Relaxed structures from a DFT study of these cases:
- a (111) superlattice of perovskite SrTiO3 and SrSnO3; 1 and 1 cation planes in turn, stress-free
- perovskite SrSnO3; stress-free

They can include metastable forms, forms that only their symmetry keeps from distorting, and reference structures, such as a clean host or a free molecule. Many lattices were held, and may come from another functional. Learned potentials proposed many of the starting structures, and made any amorphous part.

A crystal, started in the perovskite structure (SnSr2TiO6), loosely relaxed in PBEsol with the lattice free:
{"group": "P-1", "cell": {"a": 5.58, "b": 5.599, "c": 5.605, "alpha": 119.89, "beta": 119.57, "gamma": 90.01}, "sites": [["O", "2i", 0.2048, 0.7816, 0.9737], ["O", "2i", 0.2563, 0.7862, 0.5123], ["O", "2i", 0.3086, 0.2958, 0.0282], ["Sn", "1c", 0, 0.5, 0], ["Sr", "2i", 0.2503, 0.2465, 0.4996], ["Ti", "1d", 0.5, 0, 0]]}

A crystal, started in the perovskite structure (SnSr2TiO6), relaxed in PBEsol with the lattice free:
{"group": "P2_1/c", "cell": {"a": 5.621, "b": 5.607, "c": 9.704, "beta": 125.31}, "sites": [["O", "4e", 0.2003, 0.5068, 0.2564], ["O", "4e", 0.264, 0.2221, 0.0292], ["O", "4e", 0.3081, 0.734, 0.0297], ["Sn", "2c", 0, 0, 0.5], ["Sr", "4e", 0.254, 0.5167, 0.7502], ["Ti", "2b", 0.5, 0, 0]]}

A crystal, started in the perovskite structure (SnSr2TiO6), relaxed in r2SCAN+rVV10 with the lattice free:
{"group": "P2_1/c", "cell": {"a": 5.629, "b": 5.605, "c": 9.708, "beta": 125.37}, "sites": [["O", "4e", 0.2042, 0.504, 0.2559], ["O", "4e", 0.2671, 0.2286, 0.0269], ["O", "4e", 0.2989, 0.7395, 0.027], ["Sn", "2c", 0, 0, 0.5], ["Sr", "4e", 0.2529, 0.5105, 0.7502], ["Ti", "2b", 0.5, 0, 0]]}

A crystal, started in the perovskite structure (SnSr2TiO6), relaxed in LDA with the lattice free:
{"group": "P2_1/c", "cell": {"a": 5.571, "b": 5.555, "c": 9.615, "beta": 125.31}, "sites": [["O", "4e", 0.199, 0.5071, 0.2565], ["O", "4e", 0.2639, 0.2212, 0.03], ["O", "4e", 0.3098, 0.7331, 0.0305], ["Sn", "2c", 0, 0, 0.5], ["Sr", "4e", 0.2542, 0.5179, 0.7502], ["Ti", "2b", 0.5, 0, 0]]}
